Relaxed structures from a DFT study of these cases:
- TiCl4 adsorbed on a disordered RuO2 layer on Ru(0001), with 3.8 OH per nm² (a model of ruthenium's native oxide)
- the reaction TiCl4 → TiCl3* + Cl* on a disordered RuO2 layer on Ru(0001), with 3.8 OH per nm² (a model of ruthenium's native oxide)
- the reaction O-H* + TiCl4 → O-TiCl3* + HCl on a disordered RuO2 layer on Ru(0001), with 3.8 OH per nm² (a model of ruthenium's native oxide)

They can include metastable forms and reference structures, such as a clean host or a free molecule. Learned potentials proposed many of the starting structures, and made any amorphous part.

A slab (H6O35Ru91, net moment 1.2 μB), relaxed in r2SCAN+rVV10 with the first 25 atoms held:
132
Lattice="13.485 0 0 -6.7425 11.6784 0 0 0 27.5" pbc="T T F"
Ru 1.348 0.779 6
Ru 4.045 0.779 6
Ru 6.742 0.779 6
Ru 9.44 0.779 6
Ru 12.136 0.779 6
Ru 0 3.114 6
Ru 2.697 3.114 6
Ru 5.394 3.114 6
Ru 8.091 3.114 6
Ru 10.788 3.114 6
Ru -1.348 5.45 6
Ru 1.348 5.45 6
Ru 4.045 5.45 6
Ru 6.742 5.45 6
Ru 9.44 5.45 6
Ru -2.697 7.786 6
Ru 0 7.786 6
Ru 2.697 7.786 6
Ru 5.394 7.786 6
Ru 8.091 7.786 6
Ru -4.045 10.121 6
Ru -1.348 10.121 6
Ru 1.348 10.121 6
Ru 4.045 10.121 6
Ru 6.742 10.121 6
Ru 5.387 1.562 8.03
Ru 1.338 3.899 8.025
Ru 4.034 3.902 8.04
Ru 9.432 3.879 8.014
Ru -2.681 6.226 8.024
Ru -0.019 6.245 8.033
Ru -4.043 8.545 8.04
Ru 1.355 8.568 8.035
Ru 6.743 8.558 8.016
Ru -5.371 10.918 8.036
Ru -2.699 10.888 8.041
Ru 0.005 1.535 8.069
Ru 8.096 1.548 8.069
Ru 10.781 1.545 8.073
Ru 2.664 1.564 8.074
Ru -1.36 3.895 8.057
Ru 6.745 3.882 8.062
Ru 2.73 6.235 8.051
Ru 5.41 6.207 8.074
Ru 8.074 6.237 8.054
Ru -1.344 8.57 8.051
Ru 4.073 8.591 8.064
Ru 0.001 10.893 8.062
Ru 2.713 10.889 8.104
Ru 5.393 10.914 8.066
Ru 9.438 5.42 10.034
Ru 1.346 5.527 10.027
Ru 6.684 0.757 10.115
Ru 4.033 0.873 10.098
Ru 5.384 3.089 10.107
Ru 8.097 3.06 10.117
Ru 10.742 3.094 10.058
Ru -0.032 3.191 10.074
Ru 2.6 3.169 10.135
Ru 6.774 5.361 10.147
Ru -2.687 7.744 10.09
Ru 5.43 7.697 10.139
Ru -0.012 7.796 10.114
Ru 2.775 7.793 10.094
Ru 8.165 7.783 10.124
Ru -3.99 10.063 10.105
Ru 6.827 10.252 10.059
Ru 1.301 0.836 10.238
Ru 12.161 0.811 10.184
Ru 9.431 0.852 10.201
Ru -1.302 5.436 10.166
Ru 4.101 5.454 10.159
Ru 1.25 10.027 10.151
Ru -1.301 10.125 10.157
Ru 4.257 10.052 10.281
O 2.608 10.763 11.389
O -0.579 4.272 11.767
O -2.705 9.933 11.82
O 6.57 0.586 12.05
O 3.984 1.314 11.974
O 8.861 2.199 11.957
O 9.497 5.14 11.953
O 1.199 6.09 11.994
O 5.693 7.397 12.04
O 2.241 3.477 12.106
O 8.454 7.675 12.121
O 2.983 7.968 12.065
O 11.884 1.103 12.205
Ru 6.818 8.932 12.247
O 5.079 9.965 12.225
O 1.282 1.038 12.269
Ru 4.112 3.278 12.343
O 6.884 4.809 12.289
Ru -3.929 11.519 12.336
O 4.16 5.294 12.401
Ru 6.519 11.362 12.368
Ru 6.842 2.492 12.463
Ru -2.999 8.081 12.627
Ru -2.157 5.526 12.707
Ru -0.259 7.494 12.663
Ru 1.704 9.387 12.684
Ru -0.795 10.494 12.819
O -5.403 10.268 12.918
Ru 0.863 4.558 13.152
O 10.99 3.694 13.277
Ru 8.246 5.892 13.252
Ru 2.671 6.455 13.25
Ru 5.789 5.999 13.484
O 5.321 2.754 13.568
O -1.417 8.718 13.561
Ru 12.059 2.114 13.806
Ru 9.312 2.817 13.772
O -0.539 5.841 13.777
O -3.388 6.574 13.806
O 1.3 7.833 13.819
O 0.751 10.54 13.826
O -2.466 11.28 13.879
O 0.119 3.03 14.052
H 4.513 0.499 14.163
H 7.736 0.815 14.16
O 7.64 1.783 14.246
O 8.441 4.325 14.34
O 7.132 7.078 14.31
O 12.888 0.306 14.369
O 4.28 7.004 14.414
O 2.277 4.921 14.601
H 0.234 0.439 14.845
O 10.553 1.97 14.884
H 6.388 4.186 15.018
O 5.671 4.841 14.988
H 4.226 6.635 15.308
H 1.849 5.248 15.404

A slab (H6O35Ru91, net moment 1.7 μB), relaxed in r2SCAN+rVV10 with the first 25 atoms held:
132
Lattice="13.485 0 0 -6.7425 11.6784 0 0 0 27.5" pbc="T T F"
Ru 1.348 0.779 6
Ru 4.045 0.779 6
Ru 6.742 0.779 6
Ru 9.439 0.779 6
Ru 12.136 0.779 6
Ru 0 3.114 6
Ru 2.697 3.114 6
Ru 5.394 3.114 6
Ru 8.091 3.114 6
Ru 10.788 3.114 6
Ru -1.349 5.45 6
Ru 1.348 5.45 6
Ru 4.045 5.45 6
Ru 6.742 5.45 6
Ru 9.439 5.45 6
Ru -2.697 7.786 6
Ru 0 7.786 6
Ru 2.697 7.786 6
Ru 5.394 7.786 6
Ru 8.091 7.786 6
Ru -4.046 10.121 6
Ru -1.349 10.121 6
Ru 1.348 10.121 6
Ru 4.045 10.121 6
Ru 6.742 10.121 6
Ru 5.383 1.562 8.03
Ru 1.339 3.908 8.026
Ru 4.036 3.901 8.038
Ru 9.43 3.881 8.016
Ru -2.678 6.226 8.025
Ru -0.012 6.243 8.048
Ru -4.041 8.545 8.042
Ru 1.351 8.569 8.029
Ru 6.747 8.555 8.018
Ru -5.375 10.918 8.04
Ru -2.7 10.889 8.04
Ru 0.007 1.533 8.062
Ru 8.096 1.55 8.065
Ru 10.778 1.548 8.07
Ru 2.665 1.561 8.071
Ru -1.361 3.9 8.05
Ru 6.743 3.882 8.062
Ru 2.724 6.227 8.051
Ru 5.409 6.207 8.075
Ru 8.075 6.238 8.055
Ru -1.34 8.567 8.055
Ru 4.075 8.59 8.065
Ru -0.003 10.892 8.061
Ru 2.713 10.889 8.101
Ru 5.388 10.913 8.067
Ru 9.434 5.421 10.037
Ru 6.679 0.759 10.107
Ru 4.028 0.877 10.11
Ru 5.391 3.087 10.108
Ru 8.091 3.057 10.115
Ru 10.743 3.1 10.055
Ru -0.035 3.179 10.056
Ru 2.588 3.155 10.122
Ru 6.775 5.367 10.146
Ru 1.359 5.531 10.062
Ru -2.681 7.741 10.09
Ru 5.439 7.701 10.141
Ru 0.011 7.796 10.137
Ru 2.76 7.796 10.076
Ru 8.171 7.782 10.133
Ru 1.25 10.03 10.148
Ru -3.998 10.072 10.101
Ru 6.816 10.248 10.056
Ru 1.305 0.831 10.238
Ru 12.159 0.805 10.163
Ru 9.427 0.857 10.197
Ru -1.295 5.436 10.187
Ru 4.098 5.461 10.162
Ru -1.303 10.117 10.164
Ru 4.253 10.058 10.28
O 2.6 10.793 11.383
O -0.653 4.171 11.742
O -2.687 9.932 11.82
O 6.539 0.619 12.038
O 3.999 1.342 11.989
O 8.838 2.193 11.958
O 9.482 5.107 11.951
O 2.992 8.077 12.019
O 2.2 3.444 12.11
O 1.33 5.99 12.072
O 5.713 7.413 12.059
O 8.443 7.677 12.147
O 11.875 1.122 12.191
Ru 6.835 8.959 12.248
O 5.089 9.984 12.226
O 1.288 1.048 12.272
Ru 4.083 3.309 12.318
O 6.869 4.856 12.284
Ru -3.913 11.53 12.337
O 4.155 5.342 12.38
Ru 6.527 11.388 12.37
Ru 6.823 2.518 12.473
Ru -2.986 8.071 12.611
Ru -2.175 5.467 12.693
Ru -0.14 7.411 12.653
Ru 1.685 9.44 12.681
Ru -0.8 10.506 12.786
O -5.387 10.29 12.895
Ru 0.785 4.387 13.124
Ru 8.254 5.882 13.267
Ru 2.838 6.617 13.314
O 10.967 3.671 13.359
Ru 5.789 6.078 13.464
O -1.358 8.675 13.454
O 5.284 2.816 13.626
O -0.526 5.773 13.728
Ru 12.028 2.057 13.834
Ru 9.261 2.788 13.78
O -3.361 6.56 13.788
O 0.746 10.613 13.824
O 1.373 7.885 13.852
O -2.457 11.269 13.871
H 7.685 0.785 14.124
H 4.525 0.486 14.162
O 7.59 1.756 14.235
O 0.026 3.024 14.197
O 8.423 4.303 14.348
O 12.85 0.253 14.381
O 4.292 6.995 14.376
O 7.182 7.01 14.404
O 2.255 4.995 14.485
H 5.554 3.878 14.749
O 10.469 1.838 14.846
H 5.428 11.368 14.775
O 5.709 4.792 15.125
H 1.805 5.305 15.282
H 4.906 5.053 15.598

A slab (Cl4H6O35Ru91Ti, net moment 2.5 μB), relaxed in r2SCAN+rVV10 with the first 25 atoms held:
137
Lattice="13.485 0 0 -6.7425 11.6784 0 0 0 27.5" pbc="T T F"
Ru 1.348 0.779 6
Ru 4.045 0.779 6
Ru 6.742 0.779 6
Ru 9.44 0.779 6
Ru 12.136 0.779 6
Ru 0 3.114 6
Ru 2.697 3.114 6
Ru 5.394 3.114 6
Ru 8.091 3.114 6
Ru 10.788 3.114 6
Ru -1.348 5.45 6
Ru 1.348 5.45 6
Ru 4.045 5.45 6
Ru 6.742 5.45 6
Ru 9.44 5.45 6
Ru -2.697 7.786 6
Ru 0 7.786 6
Ru 2.697 7.786 6
Ru 5.394 7.786 6
Ru 8.091 7.786 6
Ru -4.045 10.121 6
Ru -1.348 10.121 6
Ru 1.348 10.121 6
Ru 4.045 10.121 6
Ru 6.742 10.121 6
Ru 5.391 1.559 8.034
Ru -1.368 3.893 8.05
Ru 1.335 3.906 8.025
Ru 4.036 3.901 8.039
Ru 9.431 3.877 8.032
Ru -2.686 6.23 8.02
Ru -0.019 6.247 8.031
Ru -4.045 8.549 8.036
Ru -1.344 8.573 8.048
Ru 1.354 8.563 8.035
Ru 6.74 8.559 8.018
Ru -5.377 10.92 8.035
Ru -2.702 10.888 8.037
Ru 0.012 1.543 8.062
Ru 8.092 1.54 8.073
Ru 2.668 1.565 8.069
Ru 10.775 1.553 8.074
Ru 6.741 3.881 8.054
Ru 2.73 6.234 8.055
Ru 5.407 6.214 8.082
Ru 8.073 6.236 8.053
Ru 4.077 8.59 8.073
Ru -0.003 10.897 8.071
Ru 2.709 10.885 8.093
Ru 5.391 10.911 8.056
Ru 9.435 5.436 10.037
Ru 1.341 5.528 10.034
Ru 6.687 0.768 10.132
Ru 12.174 0.844 10.149
Ru 4.034 0.878 10.102
Ru 5.384 3.087 10.106
Ru 8.123 3.059 10.124
Ru 10.746 3.082 10.08
Ru -0.037 3.195 10.066
Ru 2.591 3.171 10.122
Ru -1.305 5.44 10.148
Ru 6.77 5.372 10.149
Ru -2.69 7.758 10.082
Ru -0.023 7.789 10.114
Ru 2.771 7.793 10.099
Ru 8.157 7.797 10.118
Ru -3.996 10.072 10.102
Ru 6.823 10.247 10.057
Ru 1.318 0.832 10.243
Ru 9.441 0.807 10.173
Ru 4.098 5.458 10.167
Ru 5.432 7.708 10.163
Ru 1.227 10.009 10.153
Ru -1.311 10.128 10.164
Ru 4.255 10.072 10.28
O 2.58 10.726 11.351
O -0.651 4.324 11.748
O -2.703 9.953 11.82
O 3.975 1.36 11.965
O 9.455 5.267 11.951
O 1.19 6.079 12.016
O 6.521 0.708 12.113
O 12.198 1.323 12.082
O 8.441 2.779 12.06
O 2.189 3.514 12.106
O 5.64 7.478 12.094
O 8.451 7.75 12.124
O 2.942 8 12.071
O 5.096 10.066 12.226
O 1.342 1.084 12.276
Ru 4.085 3.321 12.317
O 6.825 4.937 12.288
Ru 6.827 8.999 12.256
Ru -3.908 11.546 12.341
O 4.136 5.326 12.397
Ru 6.569 11.456 12.368
Ru 6.619 2.595 12.592
Ru -2.987 8.11 12.617
Ru -2.196 5.569 12.687
Ru -0.269 7.506 12.667
Ru 1.676 9.41 12.721
Ru -0.808 10.569 12.834
O -5.397 10.312 12.933
O 10.872 3.609 13.052
Ru 0.787 4.522 13.147
Ru 8.219 5.992 13.259
Ru 2.65 6.474 13.262
Ru 5.763 6.092 13.456
O -1.413 8.757 13.544
Cl 9.946 0.622 13.557
O 5.076 2.758 13.777
O -0.595 5.858 13.763
O -3.406 6.631 13.813
O 1.272 7.838 13.839
Ru 11.886 2.138 13.851
O 0.691 10.54 13.861
O -2.47 11.337 13.885
Ru 9.313 2.896 13.971
O -0.066 3.116 14.024
H 4.484 0.569 14.154
O 12.858 0.378 14.382
O 8.467 4.512 14.43
O 7.148 7.107 14.375
H 7.603 1.087 14.493
O 7.528 2.056 14.483
O 2.277 4.851 14.52
O 4.239 6.995 14.479
H 5.482 3.915 14.825
H 5.498 11.434 14.794
O 5.871 4.789 15.101
H 6.827 4.598 15.242
O 10.651 2.693 15.264
H 1.956 5.151 15.385
Cl 3.433 9.836 15.633
Ti 3.961 7.736 16.062
Cl 2.296 6.743 17.125
Cl 5.769 7.687 17.268

A slab (Cl3H5O35Ru91Ti, net moment 4.4 μB), relaxed in r2SCAN+rVV10 with the first 25 atoms held:
135
Lattice="13.485 0 0 -6.7425 11.6784 0 0 0 27.5" pbc="T T F"
Ru 1.348 0.779 6
Ru 4.045 0.779 6
Ru 6.742 0.779 6
Ru 9.44 0.779 6
Ru 12.136 0.779 6
Ru 0 3.114 6
Ru 2.697 3.114 6
Ru 5.394 3.114 6
Ru 8.091 3.114 6
Ru 10.788 3.114 6
Ru -1.348 5.45 6
Ru 1.348 5.45 6
Ru 4.045 5.45 6
Ru 6.742 5.45 6
Ru 9.44 5.45 6
Ru -2.697 7.786 6
Ru 0 7.786 6
Ru 2.697 7.786 6
Ru 5.394 7.786 6
Ru 8.091 7.786 6
Ru -4.045 10.121 6
Ru -1.348 10.121 6
Ru 1.348 10.121 6
Ru 4.045 10.121 6
Ru 6.742 10.121 6
Ru 2.68 1.574 8.042
Ru 5.393 1.564 8.035
Ru -1.357 3.898 8.049
Ru 1.333 3.897 8.015
Ru 4.032 3.9 8.04
Ru 9.43 3.884 8.014
Ru -2.685 6.227 8.036
Ru -0.03 6.243 8.032
Ru 1.356 8.565 8.028
Ru 6.747 8.563 8.03
Ru -5.384 10.902 8.039
Ru -2.698 10.905 8.038
Ru 0 10.895 8.048
Ru -0.002 1.544 8.069
Ru 10.801 1.535 8.06
Ru 8.098 1.551 8.054
Ru 6.74 3.889 8.051
Ru 2.731 6.24 8.05
Ru 5.406 6.209 8.075
Ru 8.074 6.239 8.063
Ru -4.045 8.557 8.078
Ru -1.356 8.568 8.05
Ru 4.074 8.591 8.074
Ru 2.717 10.875 8.08
Ru 5.401 10.914 8.088
Ru 1.342 5.518 10.011
Ru 1.369 0.78 10.101
Ru 4.023 0.837 10.077
Ru 6.694 0.755 10.095
Ru 9.443 0.822 10.148
Ru 8.095 3.049 10.127
Ru 5.405 3.076 10.109
Ru 10.708 3.06 10.059
Ru -0.042 3.193 10.072
Ru 2.588 3.159 10.117
Ru 6.758 5.36 10.144
Ru 9.432 5.428 10.051
Ru -2.671 7.735 10.134
Ru 5.423 7.698 10.148
Ru -0.011 7.804 10.102
Ru 2.78 7.785 10.109
Ru 1.259 10.032 10.131
Ru -3.969 10.115 10.116
Ru -1.296 10.152 10.107
Ru 6.828 10.24 10.112
Ru 12.202 0.847 10.238
Ru -1.316 5.422 10.183
Ru 4.09 5.431 10.16
Ru 8.147 7.765 10.152
Ru 4.241 10.056 10.304
O 2.601 10.772 11.38
O 9.408 2.366 11.627
O -0.611 4.22 11.791
O 6.511 0.633 12.018
O 3.92 1.183 12.044
O 9.442 5.104 11.968
O 1.185 6.056 11.958
O -3.07 10.075 11.956
O 1.324 0.798 12.105
O 2.197 3.409 12.081
O 5.627 7.393 12.054
O 2.994 7.893 12.082
O 11.995 1.175 12.216
O 8.344 7.634 12.168
O 6.793 4.789 12.295
Ru 6.76 8.914 12.303
O 5.007 9.96 12.253
Ru 6.644 2.541 12.432
Ru 4.066 3.174 12.358
O 4.117 5.222 12.395
Ru 6.457 11.343 12.425
Ru -0.284 7.461 12.599
Ru -3.176 8.138 12.619
Ru 1.691 9.324 12.617
Ru -2.212 5.486 12.725
Ru -0.862 10.439 12.693
Ru -3.906 11.604 12.978
Ru 0.858 4.536 13.127
Ru 2.621 6.392 13.249
O -5.574 10.242 13.153
Ru 8.172 5.844 13.267
O 10.907 3.706 13.42
O -1.489 8.68 13.415
Ru 9.142 2.817 13.513
Ru 5.718 5.977 13.494
O 5.234 2.753 13.681
O -0.559 5.83 13.736
O 0.725 10.537 13.663
O -3.437 6.594 13.769
O 1.249 7.795 13.771
H 7.714 0.781 13.942
Ru 11.904 2.118 13.993
O 7.555 1.741 14.072
O 0.234 2.96 14.079
O -2.239 11.101 14.053
O 10.108 1.48 14.285
O 7.066 7.03 14.339
O 8.378 4.284 14.376
O 4.209 6.971 14.422
O 12.969 0.407 14.532
H 4.806 0.192 14.558
O 2.237 4.887 14.61
Cl 2.629 1.455 14.808
O 5.604 4.816 14.994
H 6.385 4.242 15.079
H 4.157 6.612 15.32
H 1.771 5.232 15.387
Ti 0.363 1.624 15.478
Cl -1.575 2.831 16.273
Cl 0.901 0.97 17.55

A slab (Cl4H6O35Ru91Ti, net moment 3.6 μB), relaxed in r2SCAN+rVV10 with the first 25 atoms held:
137
Lattice="13.485 0 0 -6.7425 11.6784 0 0 0 27.5" pbc="T T F"
Ru 1.348 0.779 6
Ru 4.045 0.779 6
Ru 6.742 0.779 6
Ru 9.44 0.779 6
Ru 12.136 0.779 6
Ru 0 3.114 6
Ru 2.697 3.114 6
Ru 5.394 3.114 6
Ru 8.091 3.114 6
Ru 10.788 3.114 6
Ru -1.348 5.45 6
Ru 1.348 5.45 6
Ru 4.045 5.45 6
Ru 6.742 5.45 6
Ru 9.44 5.45 6
Ru -2.697 7.786 6
Ru 0 7.786 6
Ru 2.697 7.786 6
Ru 5.394 7.786 6
Ru 8.091 7.786 6
Ru -4.045 10.121 6
Ru -1.348 10.121 6
Ru 1.348 10.121 6
Ru 4.045 10.121 6
Ru 6.742 10.121 6
Ru 5.389 1.56 8.032
Ru 1.338 3.899 8.021
Ru 4.036 3.902 8.041
Ru 9.43 3.877 8.021
Ru -2.682 6.228 8.018
Ru -0.019 6.244 8.03
Ru 8.071 6.238 8.048
Ru -4.043 8.546 8.034
Ru -1.341 8.569 8.045
Ru 1.357 8.572 8.044
Ru 6.743 8.556 8.019
Ru -5.374 10.921 8.035
Ru -2.7 10.887 8.039
Ru 0.012 1.536 8.071
Ru 10.775 1.544 8.081
Ru 2.663 1.558 8.071
Ru 8.094 1.551 8.081
Ru -1.362 3.897 8.051
Ru 6.74 3.879 8.053
Ru 2.73 6.238 8.05
Ru 5.409 6.213 8.073
Ru 4.072 8.592 8.069
Ru 0.007 10.892 8.073
Ru 2.71 10.891 8.109
Ru 5.39 10.913 8.053
Ru 9.434 5.43 10.023
Ru 1.347 5.523 10.024
Ru 6.822 10.257 10.048
Ru 6.686 0.756 10.127
Ru 4.034 0.864 10.096
Ru 5.36 3.088 10.104
Ru 8.114 3.061 10.141
Ru 10.746 3.094 10.066
Ru -0.031 3.194 10.067
Ru 2.607 3.167 10.116
Ru 6.771 5.358 10.14
Ru 5.428 7.702 10.148
Ru -2.687 7.75 10.078
Ru -0.01 7.792 10.114
Ru 2.776 7.788 10.105
Ru 8.169 7.784 10.114
Ru -3.991 10.065 10.1
Ru 9.42 0.847 10.216
Ru 12.164 0.844 10.17
Ru -1.302 5.447 10.159
Ru 4.1 5.45 10.154
Ru 1.249 10.014 10.191
Ru -1.306 10.119 10.153
Ru 1.304 0.831 10.276
Ru 4.25 10.064 10.272
O 2.609 10.763 11.407
O -0.632 4.287 11.74
O -2.701 9.921 11.816
O 9.506 5.189 11.934
O 3.99 1.291 11.975
O 8.745 2.368 11.989
O 1.204 6.038 11.997
O 6.569 0.604 12.071
O 12.083 1.224 12.129
O 2.238 3.472 12.094
O 5.667 7.413 12.055
O 8.472 7.702 12.106
O 2.984 7.932 12.066
Ru 6.827 8.933 12.231
O 5.101 10.006 12.166
O 1.319 1.055 12.31
O 6.873 4.82 12.26
Ru 6.545 11.397 12.337
Ru -3.924 11.5 12.342
Ru 4.111 3.24 12.358
O 4.166 5.258 12.393
Ru 6.798 2.501 12.498
Ru -2.977 8.07 12.612
Ru -2.161 5.54 12.708
Ru -0.233 7.478 12.656
Ru 1.756 9.39 12.778
Ru -0.788 10.486 12.807
O -5.416 10.275 12.922
Ru 0.821 4.485 13.138
O 10.952 3.656 13.212
Ru 8.238 5.909 13.216
Ru 2.677 6.408 13.245
Ru 5.789 5.975 13.475
O -1.395 8.704 13.545
O 5.283 2.728 13.618
O -0.544 5.824 13.77
O -3.393 6.594 13.804
O 1.304 7.779 13.824
O 10.215 0.918 13.949
Ru 11.902 2.1 13.883
Ru 9.381 2.788 13.898
O 0.7 10.508 13.864
O -2.448 11.255 13.877
O 0.023 3.027 13.955
H 4.521 0.467 14.19
H 7.696 0.917 14.343
O 7.618 1.889 14.324
O 8.487 4.372 14.255
O 7.129 7.076 14.288
O 12.633 0.186 14.426
O 4.269 6.843 14.464
O 2.252 4.84 14.566
Cl 3.588 9.571 14.667
H 6.503 4.203 15.018
O 5.737 4.799 14.968
H 13.32 0.157 15.108
H 4.22 6.384 15.317
H 1.832 5.152 15.379
Ti 3.907 11.644 15.459
Cl 10.826 2.858 15.927
Cl 8.763 0.109 16.615
Cl 5.324 11.519 17.225
